Relaxed structures: amorphous Ti51Nb32Si17 oxide

A learned potential made each cell by melting and quenching, and DFT then relaxed it at 0 K.

A cell of the glass, with its volume free (Nb10O67Si5Ti16), relaxed in r2SCAN+rVV10:
98
Lattice="10.7962 0 0 0 10.7962 0 0 0 10.7962" pbc="T T T"
Ti 8.065 4.732 0.071
O 4.334 5.551 0.432
O 0.338 2.112 0.51
O 3.009 8.712 0.478
Ti 8.921 1.399 0.559
O 8.714 3.173 0.677
O 10.068 8.708 0.829
O 9.2 5.974 1.044
Nb 5.831 6.886 1.032
O 4.922 2.505 1.137
O 2.288 0.298 1.295
Nb 2.634 6.737 1.322
O 4.933 10.499 1.34
Si 3.381 9.914 1.541
O 6.68 5.111 1.613
O 9.805 0.616 1.988
Nb 9.174 7.543 2.016
O 7.265 7.673 2.004
O 7.494 1.117 2.083
O 2.166 5.067 2.128
Ti 0.901 1.044 2.179
O 4.362 7.194 2.175
O 1.315 7.599 2.407
Ti 5.612 1.56 2.453
O 1.811 2.453 2.967
O 3.214 9.371 3.077
Si 1.766 4.061 3.316
O 8.748 9.435 3.255
Ti 6.889 4.593 3.372
O 0.871 10.406 3.447
O 6.077 3 3.504
O 8.609 4.23 3.53
Nb 8.584 0.564 3.65
O 4.182 1.195 3.595
O 9.741 7.19 3.752
Ti 1.707 8.684 3.822
O 0.324 4.382 3.946
O 10.306 1.616 4.186
O 6.709 0.296 4.273
O 2.948 3.998 4.438
O 6.382 5.843 4.611
Nb 3.277 2.143 4.895
Nb 9.739 3.449 4.916
Ti 9.236 8.644 4.882
O 8.132 2.148 5.088
O 2.373 7.409 5.068
O 0.349 8.995 5.322
Ti 0.31 0.089 5.428
O 2.073 0.859 5.368
O 9.189 10.502 5.415
O 7.675 8.05 5.544
Ti 6.494 1.406 5.712
O 4.975 2.521 5.835
Ti 6.22 7.046 5.953
O 4.673 8.103 6.037
O 8.907 4.589 6.205
O 5.025 0.029 6.32
O 0.249 3.057 6.324
O 4.445 5.514 6.445
Nb 2.852 6.722 6.709
O 2.819 2.951 6.944
O 1.722 5.203 6.903
O 0.457 0.163 7.263
Si 1.374 3.668 7.312
Ti 4.499 3.904 7.312
O 7.148 1.13 7.441
O 7.025 6.366 7.548
Nb 4.716 9.5 7.458
O 6.454 3.588 7.573
Ti 7.872 4.762 7.652
O 1.421 7.511 7.796
O 6.421 8.787 7.87
O 2.856 9.91 8.084
O 3.804 7.593 8.34
Si 1.456 10.667 8.484
O 9.127 8.035 8.748
O 4.001 4.699 8.831
O 4.557 2.302 8.904
O 0.893 3.47 8.857
Nb 6.333 1.905 8.95
Ti 7.376 7.798 9.086
O 8.793 4.617 9.168
O 5.322 10.69 9.155
O 1.841 1.144 9.348
Ti 2.253 8.056 9.264
O 0.823 9.478 9.444
O 9.568 0.377 9.949
Ti 9.708 9.363 9.959
Si 1.356 2.492 10.091
O 6.42 3.607 10.104
O 7.01 6.331 10.224
O 7.771 9.277 10.341
O 1.901 6.618 10.418
O 7.126 1.024 10.473
Nb 4.423 3.807 10.513
O 5.557 8.303 10.573
Ti 6.101 10.127 10.649
O 2.654 3.217 10.748

A cell of the glass, with its volume free (Nb10O69Si6Ti16), relaxed in r2SCAN+rVV10:
101
Lattice="10.8752 0 0 0 10.8752 0 0 0 10.8752" pbc="T T T"
O 5.982 1.19 0.035
O 9.102 4.378 0.145
Ti 6.296 10.13 0.421
O 3.565 2.246 0.477
Ti 2.888 0.55 0.592
Ti 0.004 4.95 0.648
Nb 5.534 6.247 0.628
O 0.549 6.717 0.566
Si 9.319 10.322 0.648
O 5.786 8.355 0.882
O 2.321 4.905 1.05
O 4.339 10.394 1.111
Ti 2.225 6.978 1.166
O 0.236 3.325 1.443
Ti 5.384 2.505 1.496
O 7.337 2.763 1.513
O 6.967 5.543 1.506
O 1.386 0.62 1.565
O 9.464 0.776 1.622
O 9.206 9.045 1.63
O 2.456 8.609 1.903
O 4.205 6.749 1.983
O 7.103 10.58 1.997
Ti 4.302 8.74 2.073
O 4.625 3.905 2.331
Ti 8.281 4.334 2.256
O 9.788 5.419 2.399
Nb 0.347 1.88 2.549
Nb 7.76 1.299 2.831
O 5.762 1.551 2.916
Ti 2.931 4.351 2.855
O 2.115 2.836 3.019
O 9.285 2.631 3.131
O 1.776 6.173 3.176
Si 9.04 8.83 3.221
O 7.757 7.874 3.543
O 5.185 8.911 3.599
O 10.335 7.978 3.656
O 7.425 4.191 3.839
O 2.965 0.069 3.871
Ti 10.611 6.169 4.011
O 8.771 10.308 4.015
O 0.397 1.493 4.378
O 0.213 4.321 4.473
O 3.62 5.033 4.489
Ti 6.325 7.938 4.612
O 7.545 1.654 4.847
Nb 2.656 6.73 4.948
Si 7.516 3.299 5.207
O 5.669 6.383 5.215
O 3.344 8.427 5.226
O 9.294 6.104 5.273
Ti 10.638 2.897 5.418
Nb 2.654 10.322 5.442
O 0.913 6.895 5.553
O 0.961 9.487 5.573
O 8.906 3.632 5.995
O 6.724 9.142 5.958
Nb 8.557 10.765 6.015
O 6.267 3.745 6.096
Ti 4.829 4.919 6.054
O 9.757 1.104 6.397
O 3.769 3.269 6.418
O 9.358 9.147 6.52
O 3.227 6.046 6.613
O 2.186 0.915 6.672
O 4.381 10.786 6.692
O 0.748 3.385 6.873
Ti 9.255 5.515 6.979
Nb 0.223 8.412 6.99
O 7.305 0.177 7.508
Nb 3.568 1.895 7.516
O 7.684 6.175 7.546
Nb 5.672 9.71 7.484
O 10.346 6.773 7.684
O 4.787 8.139 7.827
O 5.142 5.503 7.88
O 1.971 7.878 7.955
O 0.363 9.81 8.23
O 5.309 1.857 8.38
O 9.624 4.084 8.48
Nb 3.395 6.907 8.526
Ti 0.524 3.073 8.612
Si 6.56 5.723 8.618
O 2.514 2.645 8.925
O 2.829 5.165 8.985
Ti 6.749 1.13 9.231
O 0.104 1.417 9.152
O 7.083 4.361 9.308
O 5.812 10.146 9.329
Si 0.634 10.788 9.47
O 8.236 2.134 9.585
Si 8.522 3.716 9.638
O 6.29 6.799 9.796
O 2.229 10.856 9.855
O 0.848 4.2 10.036
Ti 2.962 4.013 10.348
O 3.351 7.255 10.443
O 8.032 10.356 10.5
O 4.703 4.708 10.749
O 10.667 10.152 10.676

A cell of the glass, with its volume free (Nb10O67Si5Ti16), relaxed in r2SCAN+rVV10:
98
Lattice="10.7246 0 0 0 10.7246 0 0 0 10.7246" pbc="T T T"
O 6.645 6.176 0.017
Ti 0.044 0.923 0.21
Ti 2.618 6.517 0.155
O 6.697 0.79 0.299
O 4.199 5.189 0.359
O 1.684 4.886 0.545
O 9.947 9.907 0.785
O 8.927 1.647 0.87
Nb 3.353 3.532 0.889
O 4.812 2.43 1.232
O 9.096 5.288 1.243
Ti 6.425 7.766 1.177
Nb 5.15 0.526 1.336
Nb 8.657 3.316 1.717
O 10.447 7.711 1.742
O 0.741 0.82 1.911
O 2.619 7.196 1.854
O 7.931 7.564 2.085
O 5.544 9.294 2.079
O 2.345 2.702 2.21
Si 9.287 6.658 2.167
O 5.422 6.58 2.262
O 7.144 3.183 2.661
Nb 10.292 9.863 2.745
O 3.697 0.427 2.824
O 1.528 9.491 2.997
O 6.265 0.674 3.064
O 9.826 2.869 3.178
Si 2.246 8.056 3.174
O 8.963 0.366 3.304
Nb 2.044 1.159 3.435
O 9.498 6.006 3.639
Ti 4.542 6.441 3.742
O 3.785 8.204 3.783
O 3.285 5.083 3.88
O 9.665 8.655 4.107
Nb 5.419 9.75 4.077
Ti 6.283 2.07 4.215
O 1.342 7.204 4.22
O 0.294 0.619 4.28
Si 9.612 1.63 4.279
O 4.848 3.14 4.322
O 7.037 9.141 4.474
O 2.273 2.639 4.682
Si 3.439 3.747 4.8
O 8.003 2.121 4.889
O 5.758 6.226 5.045
Nb 10.522 6.599 5.141
O 2.692 0.173 5.212
O 5.376 0.664 5.31
Ti 8.614 8.927 5.687
O 10.047 2.285 5.824
O 4.664 9.083 5.803
O 0.744 5.299 6.093
O 8.797 5.351 6.112
O 6.739 3.96 6.224
Ti 8.496 3.501 6.297
O 3.511 4.223 6.401
O 10.059 7.854 6.378
O 7.546 7.686 6.527
O 8.859 10.512 6.502
Nb 3.858 10.629 6.538
Nb 6.879 5.923 6.572
O 2.851 7.122 6.85
Ti 2.242 5.487 7.093
O 0.771 0.563 7.447
Ti 9.781 1.097 7.365
O 4.039 1.515 7.615
O 5.298 6.591 7.732
O 8.691 2.694 7.918
O 1.575 3.406 7.926
O 2.639 9.579 7.891
Ti 4.066 7.971 8.027
O 5.105 9.494 8.108
Ti 3.519 3.098 8.183
O 7.263 5.409 8.491
Si 1.241 10.164 8.534
O 6.952 0.832 8.624
O 4.947 4.029 8.813
O 0.03 9.12 8.797
O 2.378 5.487 8.928
O 10.077 4.974 9.179
O 9.557 0.851 9.286
Ti 5.364 5.693 9.497
Ti 6.007 10.252 9.54
Nb 0.918 4.108 9.584
Ti 8.008 1.791 9.773
O 4.098 7.317 9.762
Ti 8.387 5.471 9.937
O 1.432 0.196 9.971
O 2.864 2.804 9.982
O 9.047 7.206 10.071
O 1.282 7.504 10.289
Ti 10.379 8.313 10.423
O 6.712 8.843 10.383
O 7.921 3.607 10.468
O 4.393 10.493 10.557
O 0.242 2.759 10.652

A cell of the glass, with its volume free (Nb10O67Si5Ti16), relaxed in r2SCAN+rVV10:
98
Lattice="10.8732 0 0 0 10.8732 0 0 0 10.8732" pbc="T T T"
O 7.788 8.765 0.161
O 4.438 9.072 0.275
Nb 4.68 2.73 0.436
O 5.321 4.456 0.491
O 0.324 5.433 0.572
Ti 9.586 6.155 0.564
O 8.721 1.788 0.744
O 1.443 10.035 0.655
O 6.124 7.116 0.79
O 3.405 1.044 0.874
O 8.431 4.634 1.092
O 6.161 2.109 1.46
Ti 5.774 5.73 1.873
O 9.035 7.174 1.904
O 2.515 7.914 1.865
Ti 7.518 8.285 1.917
O 1.14 1.714 1.973
Nb 7.99 3.07 1.952
Si 1.728 9.354 2.104
O 3.949 2.962 2.506
O 4.145 5.953 2.601
Ti 2.938 1.331 2.681
O 5.861 9.292 2.726
O 6.495 4.154 2.925
O 0.366 9.074 2.942
O 8.422 9.631 2.887
O 2.758 10.27 2.964
O 9.351 3.133 3.204
O 0.961 4.143 3.224
O 6.79 6.846 3.178
Si 3.151 7.087 3.165
O 4.568 0.833 3.547
Ti 0.185 2.433 3.455
Nb 5.578 2.544 3.628
O 7.221 1.61 3.707
O 10.378 0.663 3.83
O 1.888 6.49 3.955
Nb 9.84 9.804 4.042
Nb 4.754 9.801 4.053
O 3.923 8.06 4.182
O 2.039 1.922 4.304
Si 1.127 5.163 4.436
Ti 7.524 6.833 4.848
O 9.053 7.854 4.818
O 7.981 5.145 5.096
O 10.621 5.653 5.168
O 6.073 10.381 5.266
O 10.818 3.013 5.371
O 5.571 2.44 5.457
O 2.076 4.499 5.681
Nb 7.125 1.126 5.809
Ti 9.288 4.077 5.794
O 10.832 9.272 5.778
O 3.257 10.188 5.767
O 8.804 10.765 5.845
Ti 1.741 2.522 5.94
O 8.252 2.596 6.008
O 6.325 7.28 6.149
Ti 10.546 7.424 6.105
O 0.872 0.94 6.588
O 1.384 7.091 6.771
O 3.124 1.925 6.914
Ti 2.389 5.689 7.192
Nb 10.256 10.738 7.187
Nb 2.713 0.051 7.299
O 4.134 5.97 7.275
O 9.353 4.639 7.5
O 9.502 7.354 7.517
O 6.594 1.017 7.609
Ti 5.768 6.696 7.77
O 9.553 1.35 8.126
O 1.064 9.921 8.078
O 6.785 5.234 8.173
O 4.348 10.642 8.233
O 1.667 4.86 8.618
Si 8.257 4.816 8.695
O 7.032 8.001 8.674
O 9.588 9.661 8.688
Si 5.595 0.613 8.836
Ti 8.804 8.021 9.118
O 2.273 0.969 9.239
O 4.734 7.553 9.231
O 8.33 3.409 9.49
O 5.15 1.973 9.636
O 8.742 6.043 9.694
O 1.93 8.25 9.71
O 6.38 10.497 9.819
Nb 9.59 2.012 9.935
Ti 0.486 9.362 9.892
O 10.745 0.436 10.324
O 0.287 2.929 10.258
Ti 6.013 8.74 10.25
Ti 1.743 4.755 10.449
O 10.261 7.957 10.427
Ti 3.406 7.709 10.527
Nb 1.635 1.372 10.822
O 3.006 5.914 10.841
O 2.701 3.206 10.869

A cell of the glass, with its volume free (Nb10O69Si6Ti16), relaxed in r2SCAN+rVV10:
101
Lattice="10.7916 0 0 0 10.7916 0 0 0 10.7916" pbc="T T T"
O 5.734 0.797 0.03
O 1.463 8.096 0.138
O 9.122 0.313 0.169
O 3.152 2.009 0.17
Nb 6.219 2.709 0.396
O 4.677 6.224 0.493
O 3.964 9.748 0.682
O 9.396 6.737 0.792
O 9.528 3.773 0.865
Ti 6.111 5.951 1.548
O 6.828 4.226 1.616
O 2.929 4.511 1.705
Si 1.544 8.166 1.776
Nb 4.85 10.762 1.842
Ti 8.812 0.159 1.927
O 5.02 2.171 1.922
Ti 3.114 2.656 1.9
O 8.798 9.107 2.023
O 6.866 10.564 2.005
O 1.463 1.84 2.112
O 2.824 7.269 2.15
O 1.677 9.698 2.192
O 6.968 7.391 2.306
O 8.143 1.965 2.626
Nb 8.994 3.725 2.586
Si 3.181 5.79 2.669
O 0.308 7.555 2.673
O 10.466 0.335 2.792
Si 1.535 0.375 2.849
Nb 9.225 7.328 2.804
O 3.331 0.653 2.982
O 4.781 5.922 3.137
O 8.751 5.52 3.157
O 5.22 9.346 3.201
Ti 7.023 9.129 3.259
O 10.633 3.527 3.442
O 3.087 3.131 3.836
O 2.236 5.607 3.998
O 8.251 10.686 4.147
O 8.458 8.083 4.265
O 5.576 1.363 4.399
Ti 1.333 3.931 4.445
O 1.312 0.276 4.497
Ti 7.354 1.581 4.594
Ti 10.117 0.199 4.687
O 7.78 3.425 4.772
Ti 5.19 6.638 4.946
Nb 3.829 1.842 5.066
O 2.186 8.509 5.404
O 9.917 1.743 5.483
O 6.373 5.457 5.529
O 6.015 8.199 5.528
O 0.561 5.096 5.611
O 1.654 2.688 5.757
Ti 1.819 6.666 5.842
O 3.761 6.477 5.884
O 3.381 0.327 6.07
Si 7.51 4.441 6.057
O 10.681 9.927 6.063
O 4.448 3.105 6.224
O 10.684 7.336 6.221
Ti 1.879 10.019 6.214
O 7.45 1.176 6.341
O 8.86 5.216 6.497
O 8.117 8.847 6.928
Ti 0.244 2.287 6.963
Si 6.539 8.49 7.057
Ti 9.863 8.743 7.265
O 6.931 3.659 7.378
Nb 10.481 5.675 7.454
O 1.616 6.182 7.565
O 1.167 1.005 7.74
O 5.635 9.654 7.705
O 0.255 3.882 7.915
Ti 7.526 1.909 7.967
O 1.701 9.114 7.971
Ti 4.574 3.428 8.083
O 6.46 7.221 8.112
O 9.333 2.168 8.156
O 5.533 1.718 8.281
O 4.387 5.292 8.314
O 3.012 2.826 8.485
O 9.906 7.299 8.55
O 9.922 9.98 8.656
O 7.463 0.216 8.944
Ti 5.356 0.103 9.024
O 3.527 0.023 9.071
O 9.329 5.099 9.235
O 4.006 8.016 9.316
Nb 5.107 6.556 9.398
Nb 1.954 1.543 9.622
Ti 9.626 3.325 9.724
Nb 2.419 9.208 9.664
Si 8.695 10.218 9.653
Nb 8.61 6.878 10.008
O 0.454 2.524 10.107
O 7.798 2.714 10.055
O 5.219 3.63 10.063
O 8.135 8.732 10.075
O 1.39 10.671 10.34
O 6.893 6.171 10.448

A cell of the glass, with its volume free (Nb10O67Si5Ti16), relaxed in r2SCAN+rVV10:
98
Lattice="10.9379 0 0 0 10.9379 0 0 0 10.9379" pbc="T T T"
O 3.994 5.686 0.026
O 1.557 4.426 0.238
O 3.714 2.84 0.367
O 9.003 1.996 0.589
Si 7.929 8.602 0.574
Ti 5.441 2.638 0.798
Si 0.799 0.256 1.025
O 2.405 10.895 1.006
O 8.716 7.331 1.233
Nb 3.074 4.428 1.273
O 9.784 4.526 1.496
Nb 10.253 6.311 1.516
O 0.008 9.934 1.745
O 4.692 10.124 1.657
O 5.303 7.586 1.762
O 7.363 9.477 1.813
O 0.328 1.403 2.13
O 5 4.079 2.104
Nb 9.367 2.814 2.331
O 5.713 1.716 2.563
O 2.968 5.935 2.579
O 2.273 3.42 2.76
Ti 5.913 8.945 2.848
Ti 3.219 10.216 2.785
O 7.709 3.213 2.95
O 2.343 8.659 2.965
O 8.812 0.867 3.068
O 0.302 6.732 3.096
Ti 10.146 10.552 3.286
O 2.564 0.753 3.61
Ti 7.044 1.247 3.668
Nb 1.364 2.226 3.808
O 10.507 3.08 3.796
Ti 5.619 3.676 3.811
O 8.776 6.328 4.029
Nb 2.4 7.021 3.972
O 6.621 7.853 4.123
O 9.565 9.085 4.088
O 4.479 9.657 4.121
O 6.301 5.246 4.224
O 6.689 10.589 4.434
O 0.161 0.451 4.721
Si 7.266 6.47 4.659
Ti 10.145 7.435 4.655
O 6.476 2.372 5.013
O 4.284 3.451 5.131
O 1.945 5.421 5.218
O 3.779 7.323 5.155
O 1.029 7.969 5.215
O 1.694 2.803 5.526
Ti 5.302 10.243 5.698
O 3.986 0.536 6.129
Si 10.605 0.435 6.305
O 9.132 1.164 6.279
O 7.372 6.422 6.275
Nb 2.7 4.252 6.411
O 9.95 7.153 6.422
Ti 5.095 2.245 6.511
O 5.383 8.776 6.831
O 10.407 9.827 6.777
O 6.244 0.703 6.876
O 4.212 5.348 6.912
Ti 4.159 7.116 7.07
Nb 1.012 8.473 7.12
O 2.161 9.889 7.062
O 0.775 1.146 7.27
O 3.423 2.512 7.43
Ti 2.568 0.791 7.519
Ti 7.946 0.826 7.612
Ti 8.62 6.27 7.652
O 2.465 7.31 7.656
O 5.95 3.209 7.773
O 7.72 9.905 7.822
O 1.792 4.579 8.092
O 10.261 5.759 8.487
Ti 6.385 8.694 8.531
O 7.772 4.914 8.59
O 8.226 7.742 8.589
O 9.461 0.301 8.756
O 5.153 7.223 8.782
O 0.085 8.465 8.791
Ti 9.414 9.333 8.769
O 8.03 2.254 8.889
Si 7.003 3.559 8.968
O 3.035 0.415 9.248
O 5.395 9.925 9.346
O 10.595 3.288 9.515
Nb 0.568 4.881 9.472
Ti 9.794 1.708 9.961
O 0.306 0.717 10.522
O 6.396 3.589 10.472
O 8.911 9.426 10.535
O 6.705 8.038 10.569
Nb 4.127 10.64 10.636
O 3.589 8.644 10.703
O 5.444 0.979 10.892
O 0.204 6.45 10.896
Nb 4.823 7.318 10.866
